Relaxed surfaces of Ir8WTl (Cmcm)

Miller indices refer to the conventional cell with roughly a = 3.9 Å, b = 85.6 Å, c = 3.9 Å. A slab's termination, or an adsorbate's site, needn't be the most stable one. Unless it was free, the lattice is the bulk crystal's, which may come from another functional.

A (010) slab (32 Ir, 4 Tl and 4 W atoms), relaxed in r2SCAN:
40
Lattice="3.8664 0 0 0 3.8654 0 0 0 55.1095" pbc="T T F"
Tl 0 2.899 7.457
Tl 1.933 0.966 9.175
Ir 0 0.966 11.296
Ir 1.933 2.899 11.294
W 0 2.899 13.013
Ir 1.933 0.966 13.149
Ir 1.933 2.899 15.043
Ir 0 0.966 15.051
Ir 1.933 0.966 16.962
Ir 0 2.899 17.02
Ir 0 0.966 18.835
Ir 1.933 2.899 18.906
Ir 1.933 0.966 20.848
Ir 0 2.899 20.849
W 0 0.966 22.744
Ir 1.933 2.899 22.744
Ir 1.933 0.966 24.635
Ir 0 2.899 24.645
Ir 1.933 2.899 26.581
Ir 0 0.966 26.654
Ir 1.933 0.966 28.528
Ir 0 2.899 28.455
Ir 0 0.966 30.465
Ir 1.933 2.899 30.474
Ir 1.933 0.966 32.366
W 0 2.899 32.366
Ir 0 0.966 34.261
Ir 1.933 2.899 34.261
Ir 1.933 0.966 36.203
Ir 0 2.899 36.275
Ir 0 0.966 38.089
Ir 1.933 2.899 38.147
Ir 1.933 0.966 40.066
Ir 0 2.899 40.058
Ir 1.933 2.899 41.96
W 0 0.966 42.097
Ir 1.933 0.966 43.815
Ir 0 2.899 43.814
Tl 1.933 2.899 45.934
Tl 0 0.966 47.653

A (171) slab (128 Ir, 16 Tl and 16 W atoms), relaxed in r2SCAN with the first 58 atoms held:
160
Lattice="5.4672 0 0 -1.3644 43.9587 0 0 0 25.0072" pbc="T T F"
Ir 0.689 34.278 10.448
Ir 3.422 34.285 10.449
Tl 2.055 28.243 10.503
Ir 2.054 17.779 10.97
W 4.788 17.906 10.998
Ir 2.054 5.963 11.136
Ir 4.787 5.973 11.138
Ir 0.687 11.931 11.066
Ir 3.421 11.862 11.051
Ir -0.678 43.935 11.201
Ir 2.056 43.945 11.203
W -0.678 32.003 11.341
Ir 0.689 38.047 11.288
Ir 3.422 37.977 11.273
Ir 2.055 32.129 11.369
Tl 2.054 21.665 11.836
Ir 0.687 15.624 11.89
Ir 3.421 15.631 11.891
Ir 3.42 3.706 12.033
Ir 0.687 3.776 12.048
Ir 2.054 9.669 11.962
Ir 4.787 9.668 11.962
Ir 0.689 41.792 12.123
W 3.422 41.791 12.123
Tl -0.679 23.419 12.228
Ir -0.678 35.908 12.212
Ir 2.055 35.853 12.199
Ir 0.688 30.028 12.301
Ir 3.422 30.027 12.301
Ir 0.687 19.285 12.706
Ir 3.421 19.287 12.706
Ir 2.054 13.406 12.795
Ir 4.787 13.461 12.808
Tl 2.054 25.894 12.779
Ir 0.687 7.522 12.884
W 3.42 7.522 12.884
Ir 2.053 1.579 12.959
Ir 4.787 1.649 12.974
Ir -0.678 39.644 13.045
Ir 2.055 39.645 13.045
Ir 0.688 33.69 13.118
Ir 3.422 33.683 13.116
Tl -0.679 27.648 13.171
Ir 4.787 17.184 13.638
Ir 0.687 11.267 13.719
Ir 3.42 11.336 13.734
W 2.054 17.311 13.666
Ir 2.053 5.378 13.806
Ir 4.787 5.368 13.804
Ir 0.688 37.382 13.941
Ir 2.055 43.34 13.869
Ir -0.678 43.35 13.871
W 2.054 31.408 14.009
Ir -0.679 31.534 14.037
Ir 3.422 37.452 13.956
Tl 4.787 21.07 14.505
Ir 0.687 15.036 14.559
Ir 3.42 15.029 14.558
Ir 0.747 20.34 7.405
Ir 3.363 20.326 7.388
Ir 2.044 14.546 7.636
Ir 4.794 14.58 7.627
Tl 2.049 27.259 7.553
W 3.422 8.647 7.705
Ir 0.688 8.657 7.652
Ir 2.069 2.698 7.779
Ir 4.772 2.728 7.786
Tl -0.683 28.934 7.902
Ir 3.396 34.847 7.915
Ir 0.707 34.858 7.902
Ir -0.64 40.763 7.867
Ir 2.022 40.765 7.871
Ir 3.422 12.537 8.444
Ir 4.789 18.338 8.404
W 2.053 18.451 8.422
Ir 2.03 6.583 8.501
Ir 4.813 6.584 8.501
Ir 0.685 12.47 8.463
Ir 0.707 0.619 8.622
Ir 3.403 0.618 8.627
Ir 0.686 38.654 8.636
Ir 3.426 38.669 8.704
Ir -0.669 32.762 8.758
W 2.049 32.811 8.783
Tl -0.691 22.31 8.856
Ir 0.69 4.363 9.233
Ir 2.059 10.304 9.188
Ir 4.788 10.287 9.213
Ir 0.69 16.242 9.153
Ir 3.422 16.239 9.151
Ir 3.421 4.416 9.351
Tl 2.047 23.877 9.373
Ir 2.05 36.534 9.411
W 0.687 42.405 9.38
Ir -0.673 36.516 9.512
Ir 3.427 42.399 9.461
Ir 0.699 30.688 9.565
Ir 3.412 30.697 9.564
Ir 0.698 19.898 10.032
Ir 3.413 19.897 10.029
W 0.686 8.117 10.162
Ir 3.417 8.132 10.169
Ir 4.789 13.99 10.177
Ir 2.053 14.064 10.199
Tl -0.68 26.274 10.169
Ir 2.049 2.23 10.318
Ir 4.791 2.188 10.336
Ir -0.685 40.244 10.439
Ir 2.065 40.24 10.442
Ir 2.061 9.07 14.568
Ir 4.777 9.073 14.565
Ir 0.69 3.124 14.689
Ir 3.416 3.167 14.671
Tl 2.055 23.039 14.838
Ir -0.678 35.249 14.808
Ir 2.054 35.323 14.831
W 0.689 41.197 14.845
Ir 3.426 41.182 14.838
Ir 0.677 29.415 14.975
Ir 3.429 29.416 14.978
Ir 0.676 18.625 15.442
Ir 3.431 18.616 15.444
Ir 3.415 6.915 15.546
Ir 2.048 12.797 15.495
W 0.688 6.908 15.627
Ir 4.793 12.779 15.596
Tl -0.672 25.436 15.635
Ir 4.786 0.938 15.656
Ir 2.049 0.992 15.774
Ir -0.684 39.009 15.819
Ir 2.054 39.027 15.795
Ir 0.686 33.072 15.854
Ir 3.421 33.074 15.856
W 4.794 16.502 16.224
Ir 2.044 16.552 16.25
Tl 2.066 27.004 16.152
Ir 3.416 10.645 16.303
Ir 2.033 4.736 16.385
Ir 4.804 4.737 16.38
Ir 0.689 10.659 16.372
Ir 0.691 36.843 16.545
Ir -0.655 42.731 16.506
Ir 2.03 42.729 16.506
W -0.678 30.862 16.585
Ir 2.054 30.975 16.604
Ir 3.421 36.777 16.563
Ir 4.821 8.549 17.136
Ir 2.015 8.55 17.14
Ir 0.668 14.456 17.105
Ir 3.446 14.466 17.092
Tl 2.058 20.379 17.105
Ir 3.435 2.627 17.221
Ir 0.671 2.657 17.228
W 3.421 40.666 17.302
Ir 2.048 34.733 17.38
Ir -0.669 34.767 17.371
Ir 0.687 40.656 17.355
Tl -0.674 22.055 17.454
Ir 0.628 28.974 17.602
Ir 3.48 28.987 17.619

A (151) slab (128 Ir, 16 Tl and 16 W atoms), relaxed in r2SCAN:
160
Lattice="5.4672 0 0 1.3685 43.4457 0 0 0 25.4245" pbc="T T F"
Tl 2.058 28.851 6.064
Tl 4.786 27.231 7.041
Ir 3.441 32.52 7.431
Ir 6.129 32.512 7.439
Ir 2.079 42.187 7.679
Ir 4.76 42.181 7.688
Ir 2.027 8.454 7.919
Ir 4.812 8.455 7.905
Ir 0.63 17.949 7.976
Ir 3.481 18.027 8.049
Ir 3.41 36.266 8.063
Ir 6.166 36.313 8.09
Ir 0.667 2.536 8.293
Ir 3.434 2.584 8.316
Ir 2.055 30.48 8.359
W 4.781 30.535 8.416
Ir 2.065 12.301 8.536
Ir 4.779 12.26 8.551
Ir 6.157 40.148 8.641
W 3.416 40.209 8.659
Tl 2.053 25.801 8.824
Ir 4.788 34.249 8.848
Ir 3.422 6.419 8.87
W 0.681 6.478 8.884
Ir 2.052 0.523 9.025
Ir 2.057 34.204 8.981
Ir 2.065 16.053 9.132
W 4.781 16.173 9.149
Ir 4.79 0.463 9.213
Ir 0.692 10.234 9.255
Ir 3.411 28.397 9.269
Ir 6.162 28.401 9.27
Ir 3.423 10.184 9.444
Tl 1.985 20.035 9.364
Ir 2.066 38.05 9.508
Ir 4.784 38.054 9.513
Ir 2.055 4.318 9.748
Ir 4.802 4.322 9.724
Tl 4.732 21.725 9.865
Ir 0.697 13.991 10.014
Ir 3.439 13.997 9.981
Ir 3.424 32.062 10.034
Ir 6.148 32.07 10.037
Ir 2.055 41.761 10.265
Ir 4.786 41.765 10.272
Ir 2.053 8.032 10.501
Ir 4.791 8.039 10.491
Tl 4.788 25.905 10.52
Ir 6.146 35.8 10.643
Ir 3.417 35.886 10.643
Ir 0.674 17.704 10.666
Ir 3.438 17.711 10.675
Ir 0.682 2.149 10.872
Ir 3.411 2.063 10.866
W 2.053 29.84 10.959
Ir 4.787 29.932 10.999
Ir 2.046 11.787 11.102
Ir 4.787 11.866 11.125
W 6.152 39.641 11.216
Ir 3.418 39.65 11.259
W 3.417 5.909 11.444
Ir 0.685 5.918 11.485
Ir 4.787 15.628 11.725
W 2.051 15.773 11.73
Ir 4.789 33.724 11.685
Ir 2.043 33.795 11.697
Ir 4.776 0.074 11.927
Ir 3.425 43.431 11.902
Ir 3.416 27.913 12.043
Ir 6.156 27.915 12.046
Ir 0.692 9.698 12.132
Ir 3.411 9.785 12.157
Ir 2.06 37.586 12.303
Ir 4.778 37.591 12.299
Tl 4.788 19.604 12.413
Ir 4.796 3.846 12.526
Ir 2.046 3.856 12.523
Tl 2.051 21.415 12.566
Ir 3.411 31.605 12.652
Ir 6.16 31.597 12.654
Ir 0.678 13.569 12.77
Ir 3.427 13.561 12.772
Tl 4.788 23.751 12.858
Ir 2.043 41.32 12.898
Ir 4.793 41.309 12.902
Tl 2.05 25.562 13.012
Ir 2.06 7.575 13.125
Ir 4.778 7.58 13.122
Ir 3.427 35.381 13.267
Ir 6.147 35.468 13.292
Ir 0.682 17.251 13.379
Ir 3.423 17.252 13.382
Ir 0.694 1.646 13.497
Ir 3.414 1.735 13.522
Ir 2.049 11.442 13.739
Ir 4.795 11.371 13.727
W 4.787 29.393 13.694
Ir 2.051 29.538 13.699
Ir 6.153 39.247 13.939
W 3.421 39.257 13.98
W 0.686 5.525 14.209
Ir 3.42 5.516 14.165
Ir 2.052 33.299 14.3
Ir 4.792 33.379 14.323
Ir 2.052 15.233 14.426
W 4.786 15.326 14.466
Ir 6.156 43.017 14.553
Ir 3.428 43.103 14.558
Ir 3.4 27.455 14.749
Ir 3.422 9.28 14.781
Ir 0.692 9.366 14.781
Ir 6.165 27.461 14.758
Tl 2.051 19.26 14.904
Ir 2.048 37.127 14.933
Ir 4.786 37.133 14.924
Ir 2.053 3.4 15.153
Ir 4.783 3.405 15.159
Ir 0.69 13.095 15.388
Ir 3.415 13.103 15.391
Ir 3.399 31.169 15.444
Ir 6.142 31.174 15.41
Tl 2.107 23.441 15.56
Ir 2.036 40.844 15.701
Ir 4.783 40.847 15.677
Ir 2.054 7.112 15.911
Ir 4.773 7.116 15.917
Ir 3.415 34.982 15.981
Tl 4.853 25.131 16.061
Ir 0.68 1.257 16.211
Ir 0.676 16.765 16.154
Ir 3.427 16.768 16.155
Ir 6.147 34.932 16.169
W 2.057 28.992 16.275
Ir 4.774 29.113 16.292
Ir 3.418 1.197 16.399
Ir 4.781 10.961 16.443
W 6.158 38.687 16.54
Ir 2.051 10.917 16.576
Tl 4.786 19.364 16.6
Ir 3.416 38.747 16.555
Ir 0.682 5.017 16.783
W 3.422 4.957 16.766
Ir 2.06 32.906 16.873
Ir 4.774 32.865 16.889
W 2.057 14.631 17.008
Ir 4.783 14.686 17.065
Ir 3.405 42.582 17.109
Ir 6.171 42.63 17.131
Ir 0.672 8.852 17.334
Ir 3.429 8.9 17.362
Ir 3.357 27.139 17.375
Ir 6.208 27.217 17.448
Ir 2.026 36.711 17.519
Ir 4.811 36.712 17.506
Ir 2.079 2.985 17.736
Ir 4.759 2.979 17.746
Ir 3.398 12.646 17.994
Ir 0.71 12.654 17.986
Tl 2.052 17.935 18.383
Tl 4.78 16.315 19.361

A (171) slab (128 Ir, 16 Tl and 16 W atoms), relaxed in r2SCAN with the first 68 atoms held:
160
Lattice="5.4672 0 0 -1.3644 43.9587 0 0 0 26.9977" pbc="T T F"
Tl 4.785 18.69 11.498
Ir 2.05 6.693 11.623
Ir 4.784 6.695 11.623
Ir 3.418 12.649 11.551
Ir 0.684 12.656 11.552
Ir 0.683 0.731 11.694
Ir 3.417 0.801 11.71
W 0.685 38.817 11.785
Ir 3.419 38.817 11.785
Tl 2.051 20.445 11.889
Ir -0.682 32.878 11.861
Ir 2.052 32.933 11.873
Ir 0.685 27.052 11.962
Ir 3.418 27.053 11.962
Ir 0.684 16.312 12.368
Ir 3.418 16.311 12.367
Tl -0.683 22.919 12.441
W 0.683 4.547 12.545
Ir 3.417 4.547 12.545
Ir 4.784 10.431 12.457
Ir 2.05 10.486 12.469
Ir 0.685 42.633 12.636
Ir 3.419 42.563 12.62
Ir -0.682 36.67 12.706
Ir 2.052 36.669 12.706
Tl 2.051 24.673 12.832
Ir 0.685 30.708 12.777
Ir 3.418 30.715 12.779
Ir 2.05 14.209 13.299
W 4.784 14.336 13.327
Ir 3.417 8.292 13.38
Ir 0.683 8.361 13.395
Ir 2.05 2.393 13.465
Ir 4.783 2.403 13.467
Ir -0.682 40.365 13.53
Ir 2.052 40.375 13.533
Ir 3.418 34.408 13.602
Ir 0.685 34.477 13.618
W -0.683 28.433 13.67
Ir 2.051 28.559 13.698
Ir 0.683 12.054 14.219
Ir 3.417 12.061 14.221
Tl 2.05 18.095 14.166
Ir 2.05 6.1 14.292
Ir 4.783 6.098 14.291
Ir 3.416 0.136 14.362
Ir 0.683 0.206 14.378
Ir -0.683 32.338 14.541
Ir 2.051 32.283 14.529
Ir 0.685 38.222 14.453
W 3.418 38.222 14.453
Tl 4.784 19.85 14.557
Ir 0.684 26.458 14.63
Ir 3.418 26.457 14.63
Ir 0.683 15.716 15.035
Ir 3.417 15.717 15.036
Ir 2.05 9.836 15.125
Ir 4.783 9.891 15.137
Tl 2.05 22.324 15.109
Ir 0.683 3.952 15.213
W 3.416 3.952 15.213
Ir 0.685 41.968 15.288
Ir 3.418 42.038 15.304
Ir 0.684 30.12 15.447
Ir 3.418 30.113 15.445
Ir -0.683 36.074 15.374
Ir 2.051 36.075 15.375
Tl -0.683 24.078 15.5
Ir 2.092 37.768 7.543
Ir -0.714 37.771 7.552
Ir 3.412 35.645 8.339
Ir 2.083 41.52 8.347
Tl 2.047 25.23 8.439
Ir 0.692 35.663 8.394
Ir -0.708 41.512 8.354
W -0.683 29.751 8.52
Ir 2.053 29.751 8.468
Tl 2.103 19.02 8.768
Ir 0.727 13.161 9.029
Ir 3.384 13.169 9.04
Tl -0.624 20.708 9.022
W 3.414 39.428 9.024
Ir 3.403 1.315 9.164
Ir 0.694 1.382 9.203
Ir 0.686 27.712 9.234
Ir 3.416 27.711 9.232
Ir -0.69 33.58 9.248
Ir 0.694 39.399 9.174
Ir 2.055 33.534 9.274
Ir 3.462 16.827 9.705
Ir 2.043 11.039 9.842
Ir 0.665 16.887 9.783
Ir 3.427 43.212 9.792
Ir 4.796 11.042 9.87
Ir 0.684 5.149 10.007
Ir 3.424 31.357 10.026
Ir 0.689 43.147 9.954
W 3.418 5.131 10.069
Ir 0.692 31.336 10.052
Ir -0.671 37.267 10.1
Ir 2.047 37.27 10.1
Tl -0.683 25.224 10.195
W 2.053 14.914 10.557
Ir 2.067 3.041 10.697
Ir 4.782 3.038 10.732
Ir 3.409 8.969 10.75
Ir 4.796 14.748 10.663
Ir 0.685 8.906 10.782
Ir -0.674 40.963 10.916
Ir 2.044 40.956 10.92
W 2.046 29.044 10.981
Ir -0.682 29.172 10.99
Ir 0.686 35 10.982
Ir 3.417 35.063 10.995
Ir 0.685 7.706 16.003
Ir 3.416 7.768 16.016
Ir 4.784 13.596 16.008
W 2.056 13.725 16.016
Ir 2.057 1.812 16.077
Ir 4.776 1.806 16.081
Ir 0.693 33.8 16.248
Ir 3.416 33.863 16.216
Ir -0.695 28.02 16.335
Ir -0.681 39.73 16.266
Ir 2.034 39.728 16.301
W 2.049 27.855 16.44
Tl 4.784 17.544 16.802
Ir 2.055 5.499 16.898
Ir 4.773 5.501 16.898
Ir 3.41 11.432 16.946
W 0.684 37.637 16.929
Ir 0.678 11.411 16.971
Ir 3.417 37.619 16.991
Ir 2.048 43.58 17.043
Ir -0.695 31.727 17.128
Ir 3.436 25.882 17.215
Ir 2.058 31.73 17.155
Ir -0.69 43.515 17.206
Ir 0.639 25.941 17.293
Ir 2.047 9.235 17.724
Ir 4.791 9.189 17.75
Ir 3.408 3.369 17.824
Ir 0.685 15.058 17.765
Ir 3.415 15.057 17.764
Ir 3.407 41.387 17.795
Ir 0.698 41.454 17.834
W 0.687 3.341 17.974
Tl 4.726 22.06 17.976
Ir 0.717 29.6 17.958
Ir 3.374 29.608 17.969
Tl 1.998 23.748 18.23
Ir 2.048 13.018 18.53
W 4.784 13.018 18.477
Ir 4.81 1.257 18.644
Ir 3.409 7.106 18.604
Tl 2.054 17.539 18.559
Ir 2.018 1.248 18.651
Ir 0.689 7.123 18.659
Ir 4.815 4.998 19.446
Ir 2.01 5 19.455

A (111) slab (128 Ir, 16 Tl and 16 W atoms), relaxed in r2SCAN:
160
Lattice="5.4672 0 0 1.3671 42.9266 0 0 0 25.338" pbc="T T F"
Ir 3.491 26.838 7.535
Ir 6.079 26.885 7.5
Ir 3.442 30.518 7.702
Ir 6.125 30.511 7.718
Ir 3.411 34.294 7.789
Ir 6.158 34.369 7.834
Ir 6.155 38.207 7.835
W 3.419 38.202 7.931
Ir 6.159 42.035 8.034
Ir 3.405 42.112 7.999
Ir 2.076 3.003 8.125
Ir 4.755 3.011 8.138
Ir 2.077 6.758 8.224
Ir 4.757 6.754 8.237
Ir 2.045 10.595 8.327
Ir 4.791 10.656 8.338
W 2.055 14.442 8.44
Ir 4.789 14.444 8.378
Tl 4.788 18.415 8.384
Tl 4.746 23.159 8.491
Tl 2.008 24.655 8.514
Tl 2.053 20.253 8.551
W 4.775 28.572 8.838
Ir 2.057 28.626 8.91
Ir 4.787 32.411 8.874
Ir 2.053 32.391 8.984
Ir 2.066 36.28 8.982
Ir 4.784 36.288 8.999
Ir 3.421 1.02 9.123
Ir 2.066 40.069 9.075
Ir 4.784 40.063 9.105
Ir 0.687 1.038 9.293
W 3.407 4.852 9.3
Ir 3.425 8.687 9.322
Ir 0.688 4.847 9.462
Ir 0.683 8.663 9.496
Ir 0.696 12.532 9.517
Ir 3.423 12.537 9.54
Ir 0.709 16.274 9.591
Ir 3.406 16.273 9.594
Ir 3.415 26.697 10.166
Ir 6.145 26.703 10.157
Ir 3.409 30.447 10.354
Ir 6.152 30.455 10.351
Ir 6.146 34.191 10.422
Ir 3.411 34.301 10.397
W 6.143 38.135 10.418
Ir 3.42 38.138 10.455
Ir 3.412 41.973 10.6
Ir 6.145 42.082 10.626
Ir 2.043 2.914 10.766
Ir 4.787 2.907 10.76
Ir 2.043 6.709 10.865
Ir 4.786 6.709 10.862
Ir 4.78 10.479 10.933
Ir 2.047 10.573 10.925
Ir 2.059 14.415 10.976
W 4.788 14.566 10.967
Tl 2.058 18.378 11.126
Tl 4.789 20.321 11.283
Tl 2.049 22.69 11.326
Tl 4.783 24.528 11.501
W 2.047 28.381 11.573
Ir 4.78 28.5 11.628
Ir 4.779 32.309 11.76
Ir 2.051 32.361 11.755
Ir 2.057 36.217 11.812
Ir 4.788 36.217 11.809
Ir 2.058 39.988 11.913
Ir 4.789 39.984 11.907
Ir 0.684 0.904 12.06
Ir 3.416 0.955 12.056
W 0.682 4.775 12.104
Ir 3.414 4.775 12.161
Ir 0.686 8.643 12.268
Ir 3.415 8.592 12.258
Ir 0.694 12.49 12.332
Ir 3.421 12.491 12.328
Ir 0.692 16.221 12.429
Ir 3.42 16.219 12.431
Ir 3.409 26.618 12.909
Ir 6.148 26.62 12.907
Ir 3.406 30.35 13.006
Ir 6.146 30.349 13.01
Ir 3.415 34.197 13.07
Ir 6.152 34.248 13.08
W 3.418 38.064 13.234
Ir 6.153 38.065 13.177
Ir 3.416 41.935 13.278
Ir 6.151 41.884 13.282
Ir 2.042 2.852 13.425
Ir 4.778 2.856 13.431
Ir 2.043 6.623 13.526
Ir 4.779 6.623 13.529
Ir 2.049 10.478 13.583
Ir 4.789 10.531 13.578
Ir 4.787 14.34 13.71
W 2.053 14.459 13.765
Tl 4.784 18.312 13.837
Tl 2.051 20.15 14.012
Tl 4.779 22.519 14.054
Tl 2.042 24.462 14.212
W 4.78 28.274 14.371
Ir 2.041 28.425 14.362
Ir 2.053 32.267 14.413
Ir 4.787 32.36 14.405
Ir 2.058 36.131 14.473
Ir 4.782 36.131 14.476
Ir 2.057 39.925 14.572
Ir 4.78 39.933 14.578
Ir 3.422 0.757 14.712
Ir 0.688 0.866 14.738
Ir 0.68 4.702 14.883
W 3.424 4.704 14.92
Ir 0.689 8.539 14.941
Ir 3.422 8.648 14.916
Ir 0.691 12.393 14.984
Ir 3.415 12.384 14.987
Ir 0.685 16.143 15.172
Ir 3.422 16.136 15.181
Ir 3.391 26.566 15.747
Ir 6.162 26.567 15.744
Ir 3.404 30.308 15.821
Ir 6.145 30.303 15.798
Ir 3.417 34.176 15.842
Ir 3.412 37.992 15.876
Ir 6.143 34.152 16.016
W 6.16 37.987 16.038
Ir 3.413 41.802 16.045
Ir 4.783 2.777 16.233
Ir 6.146 41.82 16.215
Ir 2.034 2.77 16.263
Ir 4.783 6.552 16.339
Ir 2.034 6.559 16.356
Ir 2.047 10.448 16.354
Ir 2.043 14.214 16.428
Ir 4.781 10.429 16.464
W 4.792 14.268 16.5
Tl 2.092 18.185 16.824
Tl 4.822 19.681 16.847
Tl 2.047 22.587 16.787
W 2.046 28.398 16.898
Tl 4.779 24.425 16.954
Ir 4.778 28.396 16.96
Ir 2.055 32.244 17.011
Ir 4.777 32.184 17
Ir 2.023 36.082 17.114
Ir 4.81 36.085 17.101
Ir 2.024 39.836 17.213
Ir 4.812 39.828 17.2
Ir 0.696 0.727 17.339
Ir 3.408 0.805 17.304
W 0.681 4.638 17.407
Ir 3.412 4.633 17.503
Ir 0.689 8.546 17.549
Ir 3.41 8.471 17.504
Ir 0.658 12.322 17.635
Ir 3.443 12.329 17.62
Ir 0.609 16.002 17.803
Ir 3.488 15.955 17.838
